Relaxed structures from a DFT study of ZrCp(NMe2)3 adsorbed on β-Si3N4(0001) with 6.0 NH2 and 6.0 NH per nm²

They can include metastable forms and reference structures, such as a clean host or a free molecule. Learned potentials proposed many of the starting structures, and made any amorphous part.

A slab (C11H68N72Si45Zr), relaxed in r2SCAN+rVV10 with the first 60 atoms held:
197
Lattice="13.1581 0 0 -6.5791 11.3953 0 0 0 33" pbc="T T F"
H 10.907 0.976 5
H 6.859 1.361 5
H 1.971 1.461 5
H 4.328 4.775 5
H 0.28 5.159 5
H 8.55 5.26 5
H -2.251 8.573 5
H 6.859 8.957 5
H 1.971 9.058 5
H 4.546 1.866 5.36
H -0.657 2.727 5.36
H 9.268 3.005 5.359
H -2.033 5.664 5.36
H 5.922 6.525 5.36
H 2.689 6.803 5.359
H 4.546 9.463 5.36
H -0.657 10.323 5.36
H -3.89 10.602 5.359
N 8.772 0 6.197
Si 10.487 0.212 6.197
Si 7.731 1.379 6.197
Si 1.52 2.207 6.197
N -0.203 2.392 6.197
N 4.609 2.426 6.197
N 8.752 2.779 6.197
N 2.193 3.798 6.197
Si 3.908 4.011 6.197
Si 1.152 5.177 6.197
Si 8.099 6.006 6.197
N -1.97 6.225 6.197
N 6.376 6.191 6.197
N 2.173 6.577 6.197
N -4.386 7.597 6.197
Si -2.672 7.809 6.197
Si 7.731 8.975 6.197
Si 1.52 9.804 6.197
N -0.203 9.989 6.197
N 4.609 10.023 6.197
N -4.406 10.375 6.197
N 4.386 0 7.649
N 10.985 1.02 7.649
N 1.97 1.372 7.649
N 6.782 1.406 7.649
Si 5.059 1.591 7.649
Si -1.152 2.42 7.649
Si 9.251 3.586 7.649
N -2.193 3.799 7.649
N 4.406 4.818 7.649
N 0.203 5.205 7.649
N 8.549 5.171 7.649
Si -1.52 5.389 7.649
Si 5.427 6.218 7.649
Si 2.672 7.384 7.649
N 4.386 7.597 7.649
N -2.173 8.617 7.649
N 1.97 8.969 7.649
N 6.782 9.003 7.649
Si 5.059 9.188 7.649
Si -1.152 10.017 7.649
Si -3.908 11.183 7.649
N 8.772 0 9.132
Si 10.493 0.2 9.102
Si 7.738 1.391 9.102
Si 1.505 2.208 9.102
N -0.22 2.392 9.094
N 4.617 2.413 9.095
N 8.76 2.792 9.095
N 2.193 3.799 9.129
Si 3.914 3.998 9.102
Si 1.159 5.189 9.102
Si 8.085 6.006 9.102
N -1.962 6.212 9.095
N 6.36 6.19 9.095
N 2.181 6.591 9.094
N -4.386 7.597 9.133
Si -2.665 7.797 9.102
Si 7.738 8.987 9.102
Si 1.505 9.805 9.102
N -0.219 9.989 9.095
N 4.617 10.009 9.095
N -4.399 10.389 9.095
N 4.384 0.002 10.65
N 10.991 1.002 10.557
N 1.949 1.377 10.556
N 6.795 1.421 10.557
Si 5.074 1.589 10.557
Si -1.162 2.409 10.556
Si 9.249 3.602 10.556
N -2.191 3.799 10.649
N 4.412 4.798 10.556
N 0.218 5.22 10.555
N 8.533 5.175 10.557
Si -1.501 5.387 10.557
Si 5.415 6.203 10.557
Si 2.666 7.399 10.556
N 4.386 7.595 10.65
N -2.169 8.601 10.557
N 1.951 8.973 10.557
N 6.794 9.015 10.557
Si 5.074 9.181 10.556
Si -1.166 10.007 10.556
Si -3.915 11.201 10.557
N -0.159 2.42 11.939
N 4.563 2.453 11.94
N 8.757 2.725 11.939
N 6.425 6.218 11.937
N -2.019 6.253 11.936
N 2.174 6.525 11.939
N -0.16 10.021 11.938
N 4.56 10.046 11.939
N -4.407 10.319 11.937
Si 10.476 0.224 12.018
Si 7.726 1.364 12.018
Si 1.537 2.21 12.023
Si 3.897 4.026 12.023
Si 1.144 5.16 12.022
Si 8.118 6.007 12.02
Si -2.683 7.826 12.02
Si 7.722 8.958 12.02
Si 1.534 9.808 12.017
N 8.772 0.001 12.185
N 2.193 3.799 12.181
N -4.386 7.597 12.189
H 4.134 1.819 12.614
H 9.515 2.679 12.619
H -0.493 3.11 12.612
H -2.428 5.619 12.622
H 2.938 6.469 12.612
H 6.08 6.888 12.623
H 4.141 9.413 12.62
H -3.654 10.284 12.623
H -0.498 10.7 12.619
N 10.925 1.124 13.426
N 6.723 1.303 13.426
N 2.095 1.374 13.419
N 4.34 4.929 13.419
N 0.14 5.095 13.417
N 8.676 5.174 13.431
N -2.239 8.724 13.432
N 6.721 8.892 13.432
N 2.088 8.969 13.425
H 11.908 1.328 13.537
H 6.055 2.053 13.539
H 1.771 8.016 13.535
H 1.778 0.426 13.56
H 8.36 4.223 13.56
H 5.318 5.128 13.564
H -0.523 5.842 13.557
H -1.257 8.928 13.558
H 6.055 9.64 13.56
H 10.516 0.785 14.286
H 7.222 1.119 14.286
H 2.144 1.902 14.283
H 3.85 4.718 14.282
H 0.572 4.786 14.281
H 8.596 5.709 14.285
H -2.658 8.383 14.286
H 7.226 8.694 14.285
H 1.996 9.492 14.285
H 4.326 1.235 15.031
H -1.093 3.224 15.021
H 3.287 6.953 15.02
H 0.146 2.077 15.54
H 4.696 2.893 15.514
H 1.678 6.43 15.53
H 2.339 0.127 15.943
C 4.323 1.933 15.878
C -0.501 2.887 15.882
H -1.077 5.5 15.896
H 5.245 5.899 15.909
C 2.7 6.596 15.877
N 2.987 2.076 16.428
N 0.284 3.979 16.43
N 3.268 5.373 16.417
H 5.032 1.543 16.627
H -1.207 2.48 16.625
H 2.688 7.406 16.625
C 2.452 0.787 16.816
C -0.57 5.094 16.784
C 4.656 5.578 16.78
Zr 2.186 3.807 17.224
H 5.107 4.655 17.156
H 0.008 5.908 17.233
H 1.465 0.891 17.277
H 3.106 0.267 17.534
H -1.354 4.802 17.5
H 4.771 6.352 17.556
H 3.397 1.85 19.492
H 0.718 2.076 19.515
C 2.836 2.773 19.503
C 1.428 2.89 19.511
C 3.382 4.076 19.497
C 1.105 4.269 19.518
H 4.433 4.323 19.493
H 0.109 4.684 19.529
C 2.311 5.002 19.508
H 2.404 6.078 19.504

A slab (C11H68N72Si45Zr), relaxed in r2SCAN+rVV10 with the first 60 atoms held:
197
Lattice="13.1581 0 0 -6.5791 11.3953 0 0 0 33" pbc="T T F"
H 10.907 0.976 5
H 6.859 1.361 5
H 1.971 1.461 5
H 4.328 4.775 5
H 0.28 5.159 5
H 8.55 5.26 5
H -2.251 8.573 5
H 6.859 8.957 5
H 1.971 9.058 5
H 4.546 1.866 5.36
H -0.657 2.727 5.36
H 9.268 3.005 5.359
H -2.033 5.664 5.36
H 5.922 6.525 5.36
H 2.689 6.803 5.359
H 4.546 9.463 5.36
H -0.657 10.323 5.36
H -3.89 10.602 5.359
N 8.772 0 6.197
Si 10.487 0.212 6.197
Si 7.731 1.379 6.197
Si 1.52 2.207 6.197
N -0.203 2.392 6.197
N 4.609 2.426 6.197
N 8.752 2.779 6.197
N 2.193 3.798 6.197
Si 3.908 4.011 6.197
Si 1.152 5.177 6.197
Si 8.099 6.006 6.197
N -1.97 6.225 6.197
N 6.376 6.191 6.197
N 2.173 6.577 6.197
N -4.386 7.597 6.197
Si -2.672 7.809 6.197
Si 7.731 8.975 6.197
Si 1.52 9.804 6.197
N -0.203 9.989 6.197
N 4.609 10.023 6.197
N -4.406 10.375 6.197
N 4.386 0 7.649
N 10.985 1.02 7.649
N 1.97 1.372 7.649
N 6.782 1.406 7.649
Si 5.059 1.591 7.649
Si -1.152 2.42 7.649
Si 9.251 3.586 7.649
N -2.193 3.799 7.649
N 4.406 4.818 7.649
N 0.203 5.205 7.649
N 8.549 5.171 7.649
Si -1.52 5.389 7.649
Si 5.427 6.218 7.649
Si 2.672 7.384 7.649
N 4.386 7.597 7.649
N -2.173 8.617 7.649
N 1.97 8.969 7.649
N 6.782 9.003 7.649
Si 5.059 9.188 7.649
Si -1.152 10.017 7.649
Si -3.908 11.183 7.649
N 8.772 0 9.131
Si 10.492 0.2 9.102
Si 7.738 1.39 9.101
Si 1.506 2.208 9.102
N -0.219 2.393 9.095
N 4.616 2.413 9.094
N 8.759 2.793 9.095
N 2.193 3.799 9.133
Si 3.914 3.999 9.103
Si 1.158 5.189 9.102
Si 8.085 6.005 9.104
N -1.963 6.21 9.095
N 6.36 6.19 9.096
N 2.181 6.589 9.094
N -4.387 7.596 9.134
Si -2.665 7.797 9.103
Si 7.738 8.987 9.102
Si 1.506 9.804 9.102
N -0.219 9.987 9.095
N 4.617 10.01 9.094
N -4.398 10.389 9.095
N 4.387 -0.001 10.646
N 10.991 1.002 10.556
N 1.951 1.375 10.557
N 6.793 1.42 10.553
Si 5.074 1.586 10.554
Si -1.163 2.408 10.557
Si 9.243 3.599 10.558
N 4.414 4.8 10.559
N 0.214 5.218 10.556
N 8.526 5.173 10.562
Si -1.507 5.385 10.558
Si 5.416 6.208 10.557
Si 2.668 7.399 10.555
N 4.386 7.597 10.647
N -2.168 8.598 10.559
N 1.953 8.971 10.555
N 6.795 9.02 10.557
Si 5.075 9.184 10.555
Si -1.163 10.003 10.557
Si -3.911 11.199 10.556
N 10.963 3.797 10.652
N -0.159 2.419 11.94
N 4.555 2.448 11.935
N 8.757 2.712 11.939
N -2.025 6.248 11.939
N 6.42 6.232 11.942
N 2.176 6.522 11.936
N -0.157 10.015 11.937
N 4.557 10.046 11.936
N -4.399 10.323 11.939
Si 10.474 0.224 12.016
Si 7.717 1.351 12.017
Si 1.536 2.207 12.02
Si 3.896 4.023 12.019
Si 1.145 5.16 12.016
Si 8.116 6.013 12.024
Si -2.682 7.825 12.025
Si 7.723 8.967 12.021
Si 1.536 9.801 12.019
N 2.192 3.797 12.184
N -4.388 7.602 12.192
N 2.194 11.39 12.179
H 4.13 1.815 12.612
H 9.53 2.641 12.601
H -0.497 3.099 12.621
H -2.442 5.618 12.624
H 2.93 6.479 12.621
H 6.085 6.926 12.61
H 4.132 9.413 12.614
H -3.641 10.275 12.619
H -0.488 10.701 12.616
N 10.915 1.123 13.431
N 6.701 1.262 13.407
N 2.098 1.377 13.428
H 8.378 4.179 13.443
N 4.343 4.924 13.426
N 0.141 5.093 13.42
N 8.662 5.151 13.42
N -2.231 8.726 13.428
N 6.709 8.916 13.419
N 2.099 8.973 13.429
H 6.012 1.993 13.515
H 5.32 5.155 13.537
H -0.527 5.841 13.546
H -1.251 8.946 13.541
H 6.029 9.658 13.511
H 1.794 0.423 13.563
H 11.899 1.319 13.555
H 1.782 8.023 13.565
H 10.503 0.759 14.28
H 7.195 1.11 14.276
H 2.043 1.911 14.284
H 3.934 4.595 14.29
H 0.634 4.89 14.278
H 8.481 5.597 14.312
H -2.639 8.393 14.29
H 7.195 8.752 14.289
H 2.023 9.512 14.28
H 9.357 2.767 15.078
H 6.435 6.572 15.141
H 8.714 7.599 15.142
H 6.847 3.717 15.187
H -2.462 4.781 15.317
C 8.692 2.719 15.93
H -1.137 5.79 15.898
C 7.37 3.219 15.99
H -1.042 4.026 16.058
C -1.727 4.887 16.122
C 6.547 6.473 16.232
C 8.717 7.46 16.236
H 5.938 5.629 16.56
N 7.93 6.305 16.631
H -3.404 7.35 16.56
H 6.115 7.384 16.675
H -4.839 8.386 16.681
C 8.997 2.148 17.19
C 6.858 2.958 17.28
N -2.359 4.997 17.419
H 9.938 1.694 17.468
H 5.876 3.222 17.644
Zr 8.775 4.681 17.601
C 7.866 2.3 18.025
H -0.8 6.123 18.285
H -0.662 4.376 18.526
C -1.383 5.207 18.465
H 7.779 1.971 19.049
H -1.874 5.307 19.434
H 7.312 6.849 19.366
N 8.457 5.112 19.589
H 9.552 3.416 20.186
C 7.648 6.171 20.151
C 8.921 4.201 20.613
H 6.76 5.776 20.669
H 8.216 6.757 20.89
H 8.089 3.712 21.144
H 9.526 4.725 21.368

A slab (C11H68N72Si45Zr), relaxed in r2SCAN+rVV10 with the first 60 atoms held:
197
Lattice="13.1581 0 0 -6.5791 11.3953 0 0 0 33" pbc="T T F"
H 10.907 0.976 5
H 6.859 1.361 5
H 1.971 1.461 5
H 4.328 4.775 5
H 0.28 5.159 5
H 8.55 5.26 5
H -2.251 8.573 5
H 6.859 8.957 5
H 1.971 9.058 5
H 4.546 1.866 5.36
H -0.657 2.727 5.36
H 9.268 3.005 5.359
H -2.033 5.664 5.36
H 5.922 6.525 5.36
H 2.689 6.803 5.359
H 4.546 9.463 5.36
H -0.657 10.323 5.36
H -3.89 10.602 5.359
N 8.772 0 6.197
Si 10.487 0.212 6.197
Si 7.731 1.379 6.197
Si 1.52 2.207 6.197
N -0.203 2.392 6.197
N 4.609 2.426 6.197
N 8.752 2.779 6.197
N 2.193 3.798 6.197
Si 3.908 4.011 6.197
Si 1.152 5.177 6.197
Si 8.099 6.006 6.197
N -1.97 6.225 6.197
N 6.376 6.191 6.197
N 2.173 6.577 6.197
N -4.386 7.597 6.197
Si -2.672 7.809 6.197
Si 7.731 8.975 6.197
Si 1.52 9.804 6.197
N -0.203 9.989 6.197
N 4.609 10.023 6.197
N -4.406 10.375 6.197
N 4.386 0 7.649
N 10.985 1.02 7.649
N 1.97 1.372 7.649
N 6.782 1.406 7.649
Si 5.059 1.591 7.649
Si -1.152 2.42 7.649
Si 9.251 3.586 7.649
N -2.193 3.799 7.649
N 4.406 4.818 7.649
N 0.203 5.205 7.649
N 8.549 5.171 7.649
Si -1.52 5.389 7.649
Si 5.427 6.218 7.649
Si 2.672 7.384 7.649
N 4.386 7.597 7.649
N -2.173 8.617 7.649
N 1.97 8.969 7.649
N 6.782 9.003 7.649
Si 5.059 9.188 7.649
Si -1.152 10.017 7.649
Si -3.908 11.183 7.649
N 8.773 0.001 9.132
Si 10.494 0.201 9.103
Si 7.738 1.39 9.101
Si 1.505 2.207 9.102
N -0.219 2.391 9.096
N 4.617 2.413 9.095
N 8.76 2.792 9.095
N 2.193 3.798 9.132
Si 3.913 3.999 9.102
Si 1.159 5.189 9.102
Si 8.085 6.006 9.103
N -1.963 6.21 9.093
N 6.36 6.19 9.095
N 2.181 6.59 9.095
N -4.386 7.597 9.132
Si -2.665 7.797 9.102
Si 7.738 8.987 9.102
Si 1.506 9.805 9.102
N -0.219 9.989 9.096
N 4.618 10.01 9.095
N -4.399 10.39 9.095
N 10.993 1.001 10.559
N 1.95 1.378 10.558
N 6.794 1.419 10.555
Si 5.074 1.588 10.556
Si -1.161 2.407 10.559
Si 9.246 3.601 10.557
N 10.965 3.796 10.648
N 4.41 4.803 10.555
N 0.215 5.22 10.555
N 8.53 5.173 10.557
Si -1.505 5.383 10.553
Si 5.416 6.207 10.556
Si 2.668 7.4 10.556
N 4.387 7.597 10.649
N -2.168 8.597 10.556
N 1.954 8.974 10.556
N 6.795 9.017 10.557
Si 5.075 9.184 10.557
Si -1.164 10.003 10.558
Si -3.913 11.2 10.558
N 4.385 0.001 10.654
N -0.156 2.424 11.943
N 4.56 2.457 11.937
N 8.753 2.722 11.939
N -2.026 6.245 11.93
N 6.422 6.216 11.938
N 2.174 6.527 11.938
N -0.154 10.017 11.936
N 4.564 10.047 11.941
N -4.4 10.315 11.939
Si 10.479 0.225 12.022
Si 7.726 1.357 12.013
Si 1.54 2.217 12.022
Si 3.896 4.032 12.02
Si 1.139 5.168 12.021
Si 8.116 6.005 12.021
Si -2.682 7.818 12.019
Si 7.723 8.955 12.02
Si 1.539 9.803 12.02
N 2.191 3.807 12.19
N 8.771 7.595 12.184
N 2.195 11.393 12.186
H 4.117 1.825 12.604
H 9.51 2.678 12.621
H -0.495 3.109 12.619
H -2.438 5.612 12.615
H 2.928 6.485 12.623
H 6.079 6.888 12.623
H 4.147 9.413 12.623
H -3.627 10.242 12.601
H -0.497 10.685 12.625
N 10.921 1.127 13.43
N 6.714 1.296 13.42
N 2.119 1.363 13.402
N 4.342 4.93 13.428
N 0.12 5.113 13.414
N 8.675 5.174 13.429
N -2.237 8.714 13.417
N 6.726 8.888 13.431
N 2.096 8.973 13.431
H 1.834 0.397 13.473
H 6.065 2.065 13.518
H -0.554 5.858 13.517
H 11.901 1.339 13.552
H 8.364 4.225 13.575
H 5.323 5.129 13.565
H 1.776 8.025 13.568
H -1.266 8.936 13.579
H 6.057 9.631 13.575
H 10.504 0.795 14.288
H 7.227 1.142 14.277
H 2.099 1.827 14.301
H 3.899 4.621 14.281
H 0.588 4.914 14.286
H 8.647 5.715 14.282
H -2.728 8.513 14.275
H 7.218 8.651 14.281
H 2.026 9.512 14.283
H 4.169 0.164 14.587
H 1.994 3.88 15.165
H 0.192 2.067 15.431
H -4.799 10.685 15.438
H 5.023 2.46 15.515
C -2.603 11.064 15.528
C -3.865 10.593 15.974
H 6.628 2.406 16.27
C 2.124 3.736 16.252
H 5.682 3.905 16.282
C 5.607 2.81 16.375
C 0.532 1.972 16.475
H 3.131 4.067 16.514
C -1.646 10.745 16.517
H -0.592 10.979 16.474
N 1.919 2.358 16.643
H 0.377 0.933 16.78
H 1.412 4.411 16.754
H -0.135 2.599 17.086
C -3.686 9.999 17.242
Zr 3.384 1.135 17.495
N 4.987 2.418 17.62
C -2.314 10.102 17.583
H -4.462 9.566 17.855
H -1.856 9.754 18.497
H 6.775 2.437 18.751
C 5.754 2.849 18.765
H 5.852 3.945 18.793
H 2.48 2.969 19.301
N 2.83 0.891 19.463
H 5.274 2.526 19.689
C 2.371 2.153 20.024
H -3.543 10.276 20.018
H 1.31 2.11 20.314
C -3.883 11.224 20.429
H -4.929 11.099 20.751
H 2.948 2.428 20.919
H 3.286 0.034 21.335

A slab (C11H68N72Si45Zr), relaxed in r2SCAN+rVV10 with the first 60 atoms held:
197
Lattice="13.1581 0 0 -6.5791 11.3953 0 0 0 33" pbc="T T F"
H 10.907 0.976 5
H 6.859 1.361 5
H 1.971 1.461 5
H 4.328 4.775 5
H 0.28 5.159 5
H 8.55 5.26 5
H -2.251 8.573 5
H 6.859 8.957 5
H 1.971 9.058 5
H 4.546 1.866 5.36
H -0.657 2.727 5.36
H 9.268 3.005 5.359
H -2.033 5.664 5.36
H 5.922 6.525 5.36
H 2.689 6.803 5.359
H 4.546 9.463 5.36
H -0.657 10.323 5.36
H -3.89 10.602 5.359
N 8.772 0 6.197
Si 10.487 0.212 6.197
Si 7.731 1.379 6.197
Si 1.52 2.207 6.197
N -0.203 2.392 6.197
N 4.609 2.426 6.197
N 8.752 2.779 6.197
N 2.193 3.798 6.197
Si 3.908 4.011 6.197
Si 1.152 5.177 6.197
Si 8.099 6.006 6.197
N -1.97 6.225 6.197
N 6.376 6.191 6.197
N 2.173 6.577 6.197
N -4.386 7.597 6.197
Si -2.672 7.809 6.197
Si 7.731 8.975 6.197
Si 1.52 9.804 6.197
N -0.203 9.989 6.197
N 4.609 10.023 6.197
N -4.406 10.375 6.197
N 4.386 0 7.649
N 10.985 1.02 7.649
N 1.97 1.372 7.649
N 6.782 1.406 7.649
Si 5.059 1.591 7.649
Si -1.152 2.42 7.649
Si 9.251 3.586 7.649
N -2.193 3.799 7.649
N 4.406 4.818 7.649
N 0.203 5.205 7.649
N 8.549 5.171 7.649
Si -1.52 5.389 7.649
Si 5.427 6.218 7.649
Si 2.672 7.384 7.649
N 4.386 7.597 7.649
N -2.173 8.617 7.649
N 1.97 8.969 7.649
N 6.782 9.003 7.649
Si 5.059 9.188 7.649
Si -1.152 10.017 7.649
Si -3.908 11.183 7.649
N 8.772 0 9.129
Si 10.492 0.2 9.1
Si 7.738 1.391 9.101
Si 1.506 2.208 9.102
N -0.218 2.393 9.095
N 4.616 2.413 9.094
N 8.76 2.793 9.094
N 2.193 3.799 9.133
Si 3.914 3.999 9.103
Si 1.158 5.189 9.103
Si 8.084 6.006 9.102
N -1.962 6.212 9.095
N 6.359 6.191 9.096
N 2.182 6.59 9.095
N -4.387 7.597 9.132
Si -2.666 7.798 9.102
Si 7.737 8.988 9.103
Si 1.506 9.805 9.101
N -0.219 9.988 9.095
N 4.617 10.01 9.095
N -4.399 10.39 9.096
N 10.99 1.004 10.552
N 1.952 1.377 10.558
N 6.793 1.421 10.552
Si 5.075 1.587 10.555
Si -1.164 2.409 10.555
Si 9.246 3.601 10.556
N -2.193 3.799 10.649
N 4.411 4.803 10.558
N 0.215 5.219 10.558
N 8.53 5.175 10.556
Si -1.505 5.386 10.557
Si 5.416 6.209 10.558
Si 2.667 7.4 10.557
N -2.17 8.6 10.557
N 1.952 8.972 10.554
N 6.794 9.018 10.558
Si 5.074 9.187 10.559
Si -1.163 10.004 10.557
Si -3.912 11.199 10.557
N 4.386 0 10.65
N 4.386 7.599 10.652
N -0.157 2.422 11.938
N 4.555 2.452 11.935
N 8.754 2.722 11.936
N 6.421 6.221 11.941
N -2.019 6.252 11.939
N 2.171 6.526 11.941
N -0.159 10.01 11.941
N 4.564 10.055 11.941
N -4.404 10.324 11.941
Si 10.471 0.232 12.014
Si 7.722 1.361 12.016
Si 1.537 2.21 12.02
Si 3.896 4.027 12.02
Si 1.143 5.163 12.021
Si 8.117 6.01 12.019
Si -2.684 7.825 12.02
Si 7.723 8.962 12.021
Si 1.537 9.804 12.017
N 2.192 3.8 12.188
N -4.388 7.599 12.185
N 2.19 11.393 12.172
H 4.135 1.819 12.615
H 9.522 2.651 12.605
H -0.496 3.103 12.617
H -2.442 5.619 12.618
H 2.925 6.487 12.626
H 6.083 6.902 12.621
H 4.14 9.422 12.619
H -3.648 10.278 12.623
H -0.489 10.705 12.612
N 10.891 1.151 13.412
N 6.717 1.287 13.408
N 2.095 1.378 13.432
N 4.341 4.924 13.431
N 0.14 5.092 13.43
N 8.684 5.165 13.415
N -2.239 8.727 13.428
N 6.72 8.897 13.43
N 2.11 8.983 13.427
H 11.871 1.362 13.535
H 6.024 2.009 13.532
H 8.398 4.199 13.5
H -1.256 8.928 13.544
H 1.78 0.427 13.561
H 5.32 5.136 13.559
H -0.528 5.84 13.557
H 1.786 8.041 13.59
H 6.052 9.644 13.554
H 10.472 0.819 14.275
H 7.148 1.012 14.283
H 2.016 1.913 14.286
H 3.913 4.6 14.286
H 0.645 4.9 14.284
H 8.595 5.658 14.292
H -2.651 8.387 14.287
H 7.214 8.693 14.288
H 2.071 9.543 14.268
H -0.183 10.047 15.336
H 5.084 0.65 15.394
H 10.066 3.299 15.376
H 7.396 3.376 15.462
H 4.307 9.776 15.531
H 12.367 0.28 15.551
H 11.816 1.825 16.203
C 5.571 0.985 16.32
H 5.648 2.071 16.284
C 8.053 3.341 16.319
C 9.463 3.295 16.274
C 0.15 10.322 16.348
C 11.839 0.752 16.392
N 10.501 0.21 16.544
N 6.874 0.367 16.487
H 1.091 9.801 16.542
C 4 10.152 16.518
H 3.04 9.693 16.766
H -0.589 9.923 17.06
H 4.9 0.719 17.152
Zr 8.705 1.032 17.241
H 12.449 0.571 17.291
H 4.727 9.778 17.256
C 9.937 3.215 17.607
C 7.653 3.288 17.677
H 10.97 3.157 17.915
H 6.637 3.29 18.044
C 8.819 3.214 18.475
N 8.633 0.035 19.052
H 6.542 0.052 19.199
H 4.137 11.304 19.273
H 8.849 3.16 19.553
C 0.841 11.277 19.825
C 3.226 11.192 19.866
H 0.764 10.264 20.249
H 3.22 10.175 20.285
H 9.869 0.492 20.719
H 7.376 0.586 20.672

The free adsorbate (C11H23N3Zr), relaxed in r2SCAN+rVV10:
38
C11H23N3Zr
Zr -0.022 0.008 0.247
C -0.663 -1.077 2.518
C -1.301 0.183 2.482
C -0.3 1.18 2.509
C 0.959 0.534 2.568
C 0.734 -0.86 2.574
H -1.162 -2.035 2.508
H -2.366 0.351 2.43
H -0.461 2.248 2.487
H 1.92 1.024 2.601
H 1.495 -1.627 2.602
C -2.691 1.371 -0.36
N -1.836 0.254 -0.695
C -2.5 -0.669 -1.59
H -2.981 1.937 -1.257
H -3.622 1.049 0.135
H -2.183 2.07 0.311
H -2.787 -0.177 -2.531
H -3.422 -1.074 -1.146
H -1.842 -1.505 -1.83
C 1.528 -1.715 -1.755
N 0.734 -1.75 -0.538
C 0.677 -3.102 -0.026
H 2.553 -2.078 -1.579
H 1.091 -2.357 -2.533
H 1.59 -0.7 -2.152
H 0.226 -3.785 -0.761
H 1.681 -3.495 0.199
H 0.081 -3.155 0.884
C 0.693 2.609 -1.44
N 1.115 1.476 -0.649
C 2.532 1.521 -0.363
H 1.235 2.651 -2.397
H 0.881 3.565 -0.925
H -0.372 2.544 -1.661
H 3.126 1.537 -1.289
H 2.816 2.411 0.222
H 2.845 0.637 0.201
